Relaxed structures from a DFT study of a vacancy of Mg in MgO (Fm-3m)

They can include metastable forms and reference structures, such as a clean host or a free molecule. Learned potentials proposed many of the starting structures, and made any amorphous part.

A periodic cell (Mg79O80, net moment 2 μB), relaxed in HSE06:
159
Lattice="4.2019 8.4039 -8.4039 8.4039 8.4039 4.2019 8.4039 -8.4039 4.2019" pbc="T T T"
Mg 4.2 6.26 -6.367
Mg 6.341 8.404 -6.37
O 6.294 6.309 -6.309
O 8.388 2.115 -4.2
Mg 10.558 2.05 -4.201
O 2.1 4.202 -4.202
Mg 4.199 4.199 -4.205
O 6.296 4.211 -4.203
Mg 8.408 4.197 -4.207
O 10.493 4.223 -4.201
O 4.201 6.332 -4.222
Mg 6.297 6.304 -4.221
O 8.395 6.309 -4.209
Mg 10.5 6.306 -4.208
O 6.27 8.404 -4.226
Mg 8.403 8.404 -4.221
O 10.507 8.404 -4.204
O 8.395 10.499 -4.209
Mg 10.5 10.502 -4.208
O 10.493 12.585 -4.2
Mg 10.463 0 -2.165
Mg 12.604 2.144 -2.165
Mg 6.302 0 -2.101
O 8.386 0 -2.092
O 12.603 0 -2.105
O 2.094 2.098 -2.097
Mg 4.202 2.105 -2.089
O 6.303 2.109 -2.101
Mg 8.403 2.105 -2.112
O 10.511 2.098 -2.105
O 14.698 2.095 -2.107
O 4.202 4.212 -2.107
Mg 6.302 4.206 -2.101
O 8.402 4.212 -2.095
Mg 10.502 4.206 -2.11
O 12.602 4.225 -2.088
Mg 14.707 4.204 -2.11
O 6.302 6.314 -2.101
Mg 8.401 6.293 -2.119
O 10.495 6.314 -2.096
Mg 12.602 6.308 -2.093
O 14.702 6.306 -2.097
Mg 16.807 6.3 -2.087
Mg 6.302 8.404 -2.101
O 8.396 8.404 -2.132
Mg 10.512 8.404 -2.115
O 12.597 8.404 -2.092
Mg 14.701 8.404 -2.097
O 16.79 8.404 -2.108
Mg 8.401 10.515 -2.119
O 10.495 10.494 -2.096
Mg 12.602 10.5 -2.093
O 14.702 10.502 -2.097
Mg 16.807 10.508 -2.087
Mg 10.502 12.602 -2.11
O 12.602 12.583 -2.088
Mg 14.707 12.604 -2.11
Mg 8.405 8.404 -0.122
Mg 6.306 -2.107 -0.002
O 8.411 -2.097 -0.007
Mg 10.508 -2.099 -0.015
O 2.223 0 -0.001
Mg 4.233 0 -0.001
O 6.31 0 0
Mg 8.403 0 -0.011
O 10.535 0 -0.023
Mg 2.047 2.05 -0.001
O 4.217 2.115 -0.002
Mg 6.307 2.107 -0.002
O 8.411 2.097 -0.007
Mg 10.508 2.099 -0.015
O 12.605 2.072 -0.02
Mg 14.701 2.1 -0.02
Mg 4.197 4.197 0.005
O 6.309 4.211 0.002
Mg 8.406 4.199 0.004
O 10.504 4.202 0
Mg 12.603 4.205 -0.003
O 14.699 4.193 -0.001
Mg 16.812 4.207 -0.005
Mg 6.308 6.304 0.02
O 8.404 6.332 0.021
Mg 10.5 6.305 0.015
O 12.598 6.307 0.008
Mg 14.702 6.297 0.003
O 16.792 6.289 0.002
Mg 18.962 6.354 0.001
O 10.473 8.404 0.023
Mg 12.606 8.404 0.011
O 14.698 8.404 0
Mg 16.776 8.404 0.001
O 18.786 8.404 0.001
Mg 10.5 10.503 0.015
O 12.598 10.501 0.008
Mg 14.702 10.511 0.002
Mg 12.603 0 0.123
O 4.201 -4.202 2.101
Mg 6.301 -4.199 2.111
O 8.406 -4.179 2.088
Mg 10.506 -4.198 2.11
Mg 4.202 -2.104 2.087
O 6.307 -2.098 2.098
Mg 8.406 -2.096 2.093
O 10.514 -2.09 2.096
Mg 12.608 -2.111 2.119
O 4.219 0 2.109
Mg 6.308 0 2.097
O 8.412 0 2.092
Mg 10.496 0 2.115
O 12.613 0 2.133
Mg 4.202 2.104 2.087
O 6.307 2.098 2.098
Mg 8.406 2.096 2.093
O 10.514 2.09 2.096
Mg 12.608 2.112 2.119
O 14.706 2.09 2.101
O 4.201 4.202 2.101
Mg 6.301 4.2 2.111
O 8.406 4.179 2.088
Mg 10.506 4.198 2.11
O 12.606 4.193 2.095
Mg 14.706 4.198 2.101
O 16.806 4.193 2.107
O 6.311 6.309 2.108
O 10.498 6.307 2.105
Mg 12.606 6.299 2.113
O 14.706 6.295 2.101
Mg 16.807 6.299 2.09
O 18.915 6.307 2.097
O 8.406 8.404 2.106
O 12.623 8.404 2.092
Mg 8.405 6.26 2.165
Mg 10.546 8.404 2.165
O 8.403 -6.176 4.202
Mg 8.403 -4.166 4.202
O 10.516 -4.181 4.201
O 8.403 -2.087 4.202
Mg 10.509 -2.098 4.208
O 12.614 -2.095 4.209
Mg 8.403 0 4.202
O 10.502 0 4.205
Mg 12.606 0 4.222
O 14.738 0 4.227
O 8.403 2.088 4.202
Mg 10.509 2.098 4.208
O 12.614 2.095 4.209
Mg 14.711 2.1 4.222
O 16.808 2.072 4.222
Mg 8.403 4.167 4.202
O 10.516 4.181 4.201
Mg 12.601 4.207 4.207
O 14.713 4.193 4.204
Mg 16.81 4.205 4.206
O 8.403 6.176 4.202
O 12.621 6.289 4.2
Mg 10.451 6.354 4.201
O 14.715 2.095 6.31
Mg 14.668 0 6.37
Mg 16.808 2.145 6.367

A periodic cell (Mg79O80, charge -1, net moment 1 μB), relaxed in HSE06:
159
Lattice="4.2019 8.4039 -8.4039 8.4039 8.4039 4.2019 8.4039 -8.4039 4.2019" pbc="T T T"
Mg 4.2 6.368 -6.371
Mg 6.242 8.404 -6.362
O 8.407 4.201 -6.297
O 6.302 6.307 -6.302
O 8.422 8.404 -6.289
Mg 10.462 2.038 -4.202
O 8.38 2.117 -4.203
Mg 4.198 4.212 -4.211
O 6.299 4.207 -4.202
Mg 8.395 4.198 -4.206
O 10.532 4.182 -4.202
O 4.198 6.293 -4.185
Mg 6.29 6.311 -4.212
O 8.408 6.294 -4.203
Mg 10.491 6.316 -4.204
O 6.313 8.404 -4.185
Mg 8.392 8.404 -4.211
O 10.506 8.405 -4.2
O 8.4 10.506 -4.203
Mg 10.501 10.509 -4.203
O 10.49 12.59 -4.204
Mg 10.564 0 -2.161
O 8.387 0 -2.091
Mg 12.605 2.038 -2.059
O 2.095 2.102 -2.096
Mg 4.202 2.092 -2.101
O 6.302 2.104 -2.101
Mg 8.402 2.092 -2.101
O 10.509 2.102 -2.106
O 14.701 2.102 -2.106
O 4.197 4.198 -2.095
Mg 6.302 4.203 -2.101
O 8.408 4.198 -2.107
Mg 10.505 4.189 -2.102
O 12.605 4.182 -2.129
Mg 14.706 4.189 -2.102
O 6.302 6.299 -2.101
Mg 8.402 6.297 -2.103
O 10.511 6.296 -2.111
Mg 12.603 6.316 -2.088
O 14.697 6.296 -2.107
Mg 16.818 6.31 -2.09
Mg 6.302 8.402 -2.101
O 8.408 8.402 -2.11
Mg 10.505 8.406 -2.102
O 12.607 8.405 -2.102
Mg 14.705 8.406 -2.102
Mg 8.405 10.511 -2.108
O 10.504 10.504 -2.104
Mg 12.604 10.509 -2.097
O 14.703 10.504 -2.101
Mg 10.515 12.617 -2.113
O 12.603 12.59 -2.087
Mg 14.694 12.617 -2.111
O 12.604 0.016 -1.968
O 10.499 -4.203 0.004
Mg 6.305 -2.107 -0.001
O 8.405 -2.109 0.005
Mg 10.515 -2.094 -0.01
O 2.233 0.016 0.001
Mg 4.226 -0.009 0.002
O 6.311 -0.002 0.004
Mg 8.413 0 -0.012
O 10.491 0 0.019
Mg 12.603 -0.009 0.025
Mg 2.143 2.039 0.001
O 4.225 2.117 0.001
Mg 6.309 2.107 0.002
O 8.405 2.102 -0.004
Mg 10.502 2.093 0.003
O 12.604 2.117 0.024
Mg 14.707 2.092 0.001
Mg 4.21 4.199 0.004
O 6.306 4.207 0
Mg 8.407 4.212 0.009
O 10.51 4.201 -0.004
Mg 12.601 4.199 0.009
O 14.7 4.198 -0.005
Mg 16.816 4.212 -0.003
Mg 6.315 6.311 0.01
O 8.407 6.293 -0.017
Mg 10.494 6.31 0.01
O 12.604 6.294 -0.005
Mg 14.704 6.296 0.001
O 16.79 6.293 -0.004
Mg 18.977 6.368 -0.001
Mg 8.405 8.395 -0.024
O 10.518 8.404 -0.018
Mg 12.596 8.404 0.012
O 14.698 8.402 -0.004
Mg 16.783 8.395 -0.002
O 18.776 8.42 -0.001
Mg 10.506 10.497 -0.003
O 12.604 10.506 0.004
Mg 14.699 10.511 -0.002
O 8.404 8.42 1.969
Mg 6.303 -4.215 2.102
O 8.404 -4.222 2.129
Mg 10.503 -4.215 2.102
Mg 4.191 -2.094 2.091
O 6.312 -2.108 2.107
Mg 8.406 -2.088 2.088
O 10.498 -2.108 2.111
Mg 12.606 -2.107 2.104
Mg 6.304 0.002 2.102
O 8.401 0.001 2.103
Mg 10.503 0.002 2.102
O 12.601 -0.002 2.11
Mg 4.205 2.093 2.103
O 6.306 2.1 2.101
Mg 8.404 2.105 2.097
O 10.504 2.1 2.105
Mg 12.604 2.107 2.108
O 14.706 2.104 2.101
Mg 6.315 4.213 2.111
O 8.406 4.186 2.087
Mg 10.494 4.213 2.114
O 12.606 4.207 2.104
Mg 14.706 4.203 2.101
O 16.807 4.207 2.098
O 6.303 6.307 2.101
O 10.505 6.307 2.102
Mg 12.595 6.311 2.114
O 14.706 6.299 2.101
Mg 16.818 6.311 2.089
O 18.908 6.307 2.1
O 12.622 8.404 2.091
Mg 14.706 8.402 2.101
Mg 8.404 6.368 2.169
Mg 10.445 8.404 2.162
O 8.403 -6.297 4.202
O 10.477 -4.222 4.203
Mg 8.403 -4.082 4.202
O 8.403 -2.076 4.202
Mg 10.517 -2.088 4.205
O 12.6 -2.109 4.204
Mg 8.403 0.012 4.202
O 10.503 0.001 4.2
Mg 12.617 0 4.211
O 14.696 0 4.185
O 8.403 2.094 4.202
Mg 10.508 2.105 4.203
O 12.609 2.102 4.204
Mg 14.706 2.092 4.201
O 16.809 2.117 4.178
Mg 8.403 4.19 4.202
O 10.518 4.186 4.204
Mg 12.596 4.212 4.205
O 14.712 4.197 4.207
Mg 16.811 4.199 4.193
O 8.403 6.169 4.202
O 12.623 6.293 4.206
Mg 10.436 6.368 4.203
O 12.602 -4.203 6.298
O 12.587 0 6.289
Mg 16.808 2.039 6.261
Mg 12.602 2.093 6.301
O 14.711 2.102 6.308
Mg 14.767 0 6.362

A periodic cell (Mg79O80, charge -2), relaxed in HSE06:
159
Lattice="4.2019 8.4039 -8.4039 8.4039 8.4039 4.2019 8.4039 -8.4039 4.2019" pbc="T T T"
Mg 4.201 6.369 -6.369
Mg 6.235 8.404 -6.369
O 6.302 6.302 -6.302
O 8.422 8.404 -6.288
Mg 10.571 2.035 -4.202
O 8.384 2.115 -4.203
O 2.1 4.202 -4.202
Mg 4.197 4.21 -4.208
O 6.301 4.205 -4.202
Mg 8.409 4.194 -4.206
O 10.49 4.222 -4.202
O 4.2 6.289 -4.182
Mg 6.291 6.311 -4.212
O 8.399 6.303 -4.203
Mg 10.498 6.302 -4.204
O 6.313 8.404 -4.183
Mg 8.39 8.404 -4.212
O 10.506 8.404 -4.199
O 8.399 10.505 -4.203
Mg 10.498 10.506 -4.204
O 10.49 12.586 -4.202
Mg 10.571 0 -2.168
Mg 12.605 2.035 -2.167
Mg 6.302 0 -2.101
O 8.385 0 -2.09
O 2.101 2.102 -2.101
Mg 4.191 2.093 -2.089
O 6.302 2.105 -2.101
Mg 8.414 2.093 -2.112
O 10.504 2.102 -2.101
O 14.706 2.102 -2.1
O 4.201 4.199 -2.099
Mg 6.302 4.202 -2.101
O 8.404 4.199 -2.102
Mg 10.513 4.193 -2.11
O 12.605 4.222 -2.087
Mg 14.697 4.193 -2.11
O 6.302 6.3 -2.101
Mg 8.402 6.297 -2.104
O 10.504 6.305 -2.104
Mg 12.603 6.302 -2.094
O 14.703 6.306 -2.101
Mg 16.817 6.311 -2.09
Mg 6.302 8.404 -2.101
O 8.406 8.404 -2.108
Mg 10.505 8.404 -2.1
O 12.608 8.404 -2.103
Mg 14.707 8.404 -2.101
Mg 8.402 10.511 -2.104
O 10.504 10.503 -2.104
Mg 12.603 10.506 -2.094
O 14.703 10.503 -2.101
Mg 16.817 10.497 -2.09
Mg 10.513 12.615 -2.11
O 12.605 12.586 -2.087
Mg 14.697 12.615 -2.11
O 12.605 0 -1.96
Mg 6.305 -2.107 -0.001
O 8.404 -2.101 -0.004
Mg 10.515 -2.093 -0.009
O 2.241 0 0.001
Mg 4.217 0 0.002
O 6.309 0 0.003
Mg 8.414 0 -0.013
O 10.489 0 0.019
Mg 12.604 0 0.016
Mg 2.034 2.035 0.001
O 4.221 2.115 0.002
Mg 6.305 2.107 -0.001
O 8.404 2.101 -0.004
Mg 10.515 2.093 -0.009
O 12.604 2.115 0.02
Mg 14.695 2.093 -0.01
Mg 4.195 4.194 0.004
O 6.304 4.205 0.001
Mg 8.407 4.21 0.006
O 10.504 4.202 0
Mg 12.601 4.194 -0.006
O 14.705 4.199 0
Mg 16.813 4.21 -0.004
Mg 6.314 6.311 0.011
O 8.405 6.289 -0.019
Mg 10.494 6.311 0.01
O 12.604 6.303 0.004
Mg 14.703 6.297 0.001
O 16.788 6.289 -0.001
Mg 18.975 6.369 0
Mg 8.405 8.404 -0.015
O 10.519 8.404 -0.018
Mg 12.595 8.404 0.014
O 14.699 8.404 -0.003
Mg 16.791 8.404 -0.001
O 18.767 8.404 0
Mg 10.494 10.497 0.01
O 12.604 10.505 0.004
Mg 14.703 10.511 0.001
O 8.404 8.404 1.96
O 4.201 -4.202 2.101
Mg 6.311 -4.211 2.11
O 8.404 -4.182 2.087
Mg 10.495 -4.211 2.11
Mg 4.192 -2.093 2.091
O 6.306 -2.098 2.101
Mg 8.406 -2.102 2.095
O 10.504 -2.098 2.104
Mg 12.606 -2.107 2.104
Mg 6.302 0 2.102
O 8.401 0 2.103
Mg 10.504 0 2.101
O 12.602 0 2.108
Mg 4.192 2.093 2.091
O 6.306 2.099 2.101
Mg 8.406 2.102 2.095
O 10.504 2.099 2.104
Mg 12.606 2.107 2.104
O 14.706 2.105 2.101
O 4.201 4.202 2.101
Mg 6.311 4.211 2.11
O 8.404 4.182 2.087
Mg 10.495 4.211 2.11
O 12.605 4.205 2.103
Mg 14.706 4.202 2.101
O 16.808 4.205 2.1
O 6.302 6.302 2.101
O 10.505 6.302 2.101
Mg 12.595 6.311 2.113
O 14.706 6.3 2.101
Mg 16.818 6.311 2.09
O 18.908 6.302 2.101
O 12.624 8.404 2.09
Mg 8.404 6.369 2.168
Mg 10.437 8.404 2.169
O 8.403 -6.161 4.202
Mg 8.403 -4.186 4.202
O 10.518 -4.182 4.203
O 8.403 -2.091 4.202
Mg 10.511 -2.102 4.205
O 12.609 -2.101 4.203
Mg 8.403 0 4.202
O 10.502 0 4.199
Mg 12.619 0 4.213
O 14.695 0 4.183
O 8.403 2.091 4.202
Mg 10.511 2.102 4.205
O 12.609 2.101 4.203
Mg 14.718 2.093 4.213
O 16.809 2.115 4.183
Mg 8.403 4.186 4.202
O 10.518 4.182 4.203
Mg 12.599 4.21 4.206
O 14.708 4.199 4.203
Mg 16.811 4.194 4.208
O 8.403 6.161 4.202
O 12.625 6.289 4.204
Mg 10.438 6.369 4.203
O 12.587 0 6.288
O 14.706 2.102 6.303
Mg 14.774 0 6.37
Mg 16.808 2.035 6.37

A periodic cell (Mg79O80, net moment 2 μB), relaxed in DD-r2SCAN (33.3% exact exchange):
159
Lattice="4.1658 8.3316 -8.3316 8.3316 8.3316 4.1658 8.3316 -8.3316 4.1658" pbc="T T T"
Mg 4.164 6.194 -6.313
O 6.239 6.255 -6.254
Mg 6.297 8.332 -6.317
Mg 10.467 2.032 -4.164
O 8.315 2.096 -4.164
O 2.082 4.166 -4.165
Mg 4.163 4.163 -4.168
O 6.241 4.175 -4.167
Mg 8.335 4.161 -4.17
O 10.403 4.186 -4.164
O 4.165 6.279 -4.188
Mg 6.243 6.251 -4.185
O 8.322 6.254 -4.172
Mg 10.409 6.252 -4.171
O 6.214 8.332 -4.192
Mg 8.33 8.332 -4.184
O 10.416 8.332 -4.167
O 8.322 10.409 -4.172
Mg 10.409 10.411 -4.171
O 10.403 12.477 -4.164
Mg 6.248 0 -2.082
O 8.311 0 -2.073
Mg 10.361 0 -2.148
O 12.495 0 -2.105
O 2.075 2.079 -2.079
Mg 4.167 2.088 -2.071
O 6.248 2.091 -2.082
Mg 8.329 2.088 -2.094
O 10.421 2.079 -2.086
Mg 12.496 2.137 -2.148
O 14.571 2.077 -2.089
O 4.166 4.175 -2.088
Mg 6.248 4.17 -2.082
O 8.33 4.175 -2.077
Mg 10.411 4.171 -2.091
O 12.494 4.191 -2.069
Mg 14.582 4.169 -2.092
Mg 8.329 6.238 -2.099
Mg 16.661 6.245 -2.069
O 6.248 6.26 -2.082
O 10.404 6.26 -2.077
Mg 12.494 6.254 -2.075
O 14.575 6.252 -2.079
Mg 6.248 8.332 -2.082
O 8.324 8.332 -2.115
Mg 10.423 8.332 -2.095
O 12.489 8.332 -2.074
Mg 14.574 8.332 -2.079
O 16.643 8.332 -2.09
Mg 8.328 10.426 -2.099
O 10.404 10.404 -2.077
Mg 12.494 10.409 -2.075
O 14.575 10.412 -2.079
Mg 16.661 10.419 -2.069
Mg 10.411 12.492 -2.091
O 12.494 12.472 -2.069
Mg 14.582 12.494 -2.092
Mg 8.334 8.332 -0.129
Mg 6.252 -2.088 -0.002
O 8.338 -2.079 -0.007
Mg 10.418 -2.08 -0.015
O 2.204 0 -0.001
Mg 4.197 0 0
O 6.256 0 0
Mg 8.331 0 -0.009
O 10.446 0 -0.024
Mg 2.029 2.032 -0.001
O 4.181 2.096 -0.001
Mg 6.252 2.088 -0.002
O 8.338 2.079 -0.007
Mg 10.418 2.08 -0.015
O 12.496 2.052 -0.022
Mg 14.574 2.081 -0.019
Mg 4.161 4.161 0.005
O 6.255 4.175 0.002
Mg 8.334 4.163 0.003
O 10.414 4.166 0.001
Mg 12.494 4.168 -0.002
O 14.573 4.157 -0.001
Mg 16.667 4.171 -0.004
Mg 14.575 6.243 0.003
O 16.647 6.235 0.002
Mg 6.254 6.251 0.02
O 8.331 6.28 0.023
Mg 10.409 6.251 0.016
O 12.489 6.253 0.008
Mg 18.799 6.3 0.002
O 10.381 8.332 0.025
Mg 12.496 8.332 0.01
O 14.571 8.332 0.001
Mg 16.631 8.332 0.001
O 18.624 8.332 0.002
Mg 10.409 10.412 0.016
O 12.489 10.41 0.008
Mg 14.575 10.42 0.003
Mg 12.494 0 0.13
O 4.165 -4.166 2.083
Mg 6.246 -4.163 2.093
Mg 10.417 -4.16 2.092
O 8.334 -4.141 2.07
Mg 4.167 -2.087 2.07
O 6.252 -2.08 2.08
Mg 8.334 -2.077 2.076
O 10.423 -2.072 2.078
Mg 12.499 -2.094 2.101
O 4.185 0 2.091
Mg 6.254 0 2.08
O 8.339 0 2.075
Mg 10.405 0 2.096
O 12.504 0 2.117
Mg 4.167 2.087 2.07
O 6.252 2.08 2.08
Mg 8.334 2.077 2.076
O 10.423 2.072 2.078
Mg 12.499 2.094 2.1
O 14.58 2.071 2.083
O 8.334 4.141 2.07
O 4.165 4.166 2.083
Mg 6.246 4.163 2.093
Mg 10.417 4.161 2.092
O 12.498 4.156 2.078
Mg 14.58 4.162 2.083
O 16.661 4.156 2.089
Mg 8.332 6.194 2.149
Mg 12.498 6.244 2.095
O 14.58 6.241 2.083
Mg 16.661 6.244 2.072
O 6.257 6.255 2.09
O 10.407 6.252 2.087
O 18.752 6.253 2.08
O 8.333 8.332 2.106
Mg 10.466 8.332 2.149
O 12.517 8.332 2.074
O 8.331 -6.122 4.166
Mg 8.331 -4.13 4.166
O 10.425 -4.145 4.165
O 8.331 -2.069 4.166
Mg 10.418 -2.079 4.172
O 12.506 -2.077 4.173
Mg 8.331 0 4.166
O 10.411 0 4.168
Mg 12.498 0 4.185
O 14.614 0 4.193
O 8.331 2.069 4.166
Mg 10.418 2.08 4.172
O 12.506 2.077 4.173
Mg 14.585 2.081 4.186
O 16.663 2.052 4.189
Mg 8.331 4.13 4.166
O 10.425 4.145 4.165
Mg 12.493 4.171 4.171
O 14.586 4.157 4.168
Mg 16.665 4.168 4.169
O 8.331 6.122 4.166
O 12.512 6.235 4.165
Mg 10.361 6.3 4.165
Mg 14.53 0 6.318
O 14.588 2.077 6.255
Mg 16.664 2.137 6.314

A periodic cell (Mg79O80, charge -1, net moment 1 μB), relaxed in DD-r2SCAN (33.3% exact exchange):
159
Lattice="4.1658 8.3316 -8.3316 8.3316 8.3316 4.1658 8.3316 -8.3316 4.1658" pbc="T T T"
Mg 4.164 6.314 -6.315
Mg 6.188 8.33 -6.308
O 8.335 4.164 -6.243
O 6.248 6.252 -6.247
O 8.349 8.331 -6.235
Mg 8.335 10.406 -6.245
Mg 10.359 2.02 -4.166
O 8.305 2.098 -4.167
O 10.445 4.142 -4.166
Mg 4.162 4.176 -4.174
O 6.245 4.169 -4.165
Mg 8.323 4.163 -4.169
O 8.336 6.24 -4.167
Mg 6.236 6.256 -4.176
Mg 10.4 6.261 -4.168
Mg 8.32 8.331 -4.175
O 10.415 8.332 -4.163
O 8.328 10.415 -4.167
Mg 10.411 10.418 -4.166
O 10.4 12.482 -4.168
O 4.162 6.238 -4.147
O 6.258 8.331 -4.149
O 8.314 0 -2.072
Mg 10.473 -0.001 -2.143
O 2.077 2.084 -2.077
Mg 4.167 2.073 -2.084
O 6.248 2.085 -2.082
Mg 8.329 2.073 -2.081
O 10.419 2.084 -2.088
O 14.574 2.084 -2.088
O 12.496 4.142 -2.113
O 4.16 4.16 -2.076
Mg 6.248 4.166 -2.082
O 8.336 4.16 -2.089
Mg 10.415 4.152 -2.083
Mg 14.579 4.152 -2.084
O 6.248 6.244 -2.082
Mg 8.33 6.242 -2.085
O 10.42 6.241 -2.092
O 14.57 6.241 -2.089
Mg 12.494 6.261 -2.069
Mg 16.673 6.255 -2.072
Mg 6.248 8.328 -2.082
O 8.335 8.329 -2.091
Mg 10.415 8.333 -2.084
O 12.499 8.332 -2.084
Mg 14.578 8.333 -2.083
Mg 8.333 10.419 -2.09
O 10.414 10.413 -2.086
Mg 12.496 10.418 -2.079
O 14.576 10.413 -2.083
Mg 10.424 12.509 -2.095
O 12.494 12.482 -2.069
Mg 14.567 12.509 -2.093
O 12.496 0.017 -1.951
Mg 12.496 2.019 -2.027
O 10.408 -4.168 0.004
Mg 6.25 -2.09 -0.001
O 8.332 -2.092 0.005
Mg 10.424 -2.077 -0.01
O 2.214 0.017 0.001
Mg 4.19 -0.012 0.002
O 6.257 -0.003 0.005
Mg 8.34 -0.001 -0.011
O 10.401 0 0.019
Mg 12.495 -0.012 0.025
Mg 2.137 2.02 0.001
O 4.191 2.098 0.002
Mg 6.255 2.088 0.002
O 8.332 2.084 -0.003
Mg 10.411 2.075 0.005
O 12.495 2.098 0.026
Mg 14.581 2.073 0.003
Mg 4.174 4.163 0.005
O 6.251 4.169 0
Mg 8.334 4.176 0.01
O 10.419 4.164 -0.003
Mg 12.493 4.163 0.009
O 14.573 4.16 -0.004
Mg 16.672 4.176 -0.003
O 8.335 6.238 -0.017
O 12.495 6.239 -0.004
Mg 14.577 6.241 0.002
O 16.645 6.238 -0.003
Mg 6.26 6.256 0.011
Mg 10.403 6.255 0.011
Mg 18.813 6.314 0
Mg 8.333 8.32 -0.024
O 10.427 8.331 -0.018
Mg 12.487 8.331 0.012
O 14.571 8.329 -0.004
Mg 16.638 8.32 -0.001
O 18.614 8.348 0
Mg 10.417 10.406 -0.004
O 12.495 10.415 0.004
Mg 14.572 10.419 -0.001
O 8.332 8.348 1.952
Mg 6.249 -4.18 2.085
O 8.332 -4.189 2.114
Mg 10.412 -4.18 2.084
Mg 4.155 -2.077 2.073
O 6.258 -2.091 2.09
Mg 8.333 -2.071 2.07
O 10.407 -2.091 2.093
Mg 12.498 -2.09 2.086
Mg 6.25 0.002 2.084
O 8.329 0 2.085
Mg 10.413 0.002 2.085
O 12.492 -0.003 2.093
O 6.252 2.082 2.084
Mg 8.332 2.087 2.08
O 10.414 2.082 2.087
Mg 12.495 2.088 2.091
O 14.58 2.085 2.083
O 4.161 4.164 2.078
Mg 6.261 4.177 2.094
O 8.333 4.15 2.07
Mg 10.404 4.177 2.096
O 12.497 4.169 2.087
Mg 14.58 4.166 2.083
O 16.662 4.169 2.08
O 14.58 6.244 2.083
O 6.248 6.252 2.082
O 10.415 6.252 2.083
Mg 12.486 6.256 2.095
Mg 16.673 6.256 2.071
O 18.744 6.252 2.084
Mg 10.354 8.33 2.144
O 12.513 8.331 2.073
Mg 14.58 8.328 2.083
Mg 8.332 6.314 2.151
O 14.57 0 4.15
O 16.664 2.098 4.141
O 8.331 -6.262 4.166
O 10.383 -4.189 4.167
Mg 8.331 -4.036 4.166
O 8.331 -2.056 4.166
Mg 10.428 -2.071 4.169
O 12.492 -2.092 4.168
Mg 8.331 0.012 4.166
O 10.413 0 4.164
Mg 12.508 -0.001 4.176
O 8.331 2.075 4.166
Mg 10.417 2.087 4.167
O 12.5 2.084 4.168
Mg 14.578 2.073 4.164
Mg 8.331 4.154 4.166
O 10.427 4.15 4.169
Mg 12.488 4.176 4.169
O 14.586 4.16 4.171
Mg 16.667 4.163 4.158
O 8.331 6.118 4.166
O 12.515 6.238 4.17
Mg 10.347 6.314 4.167
O 12.478 0 6.236
Mg 16.663 2.02 6.194
Mg 12.492 2.075 6.246
Mg 14.64 -0.001 6.309
O 14.585 2.084 6.255
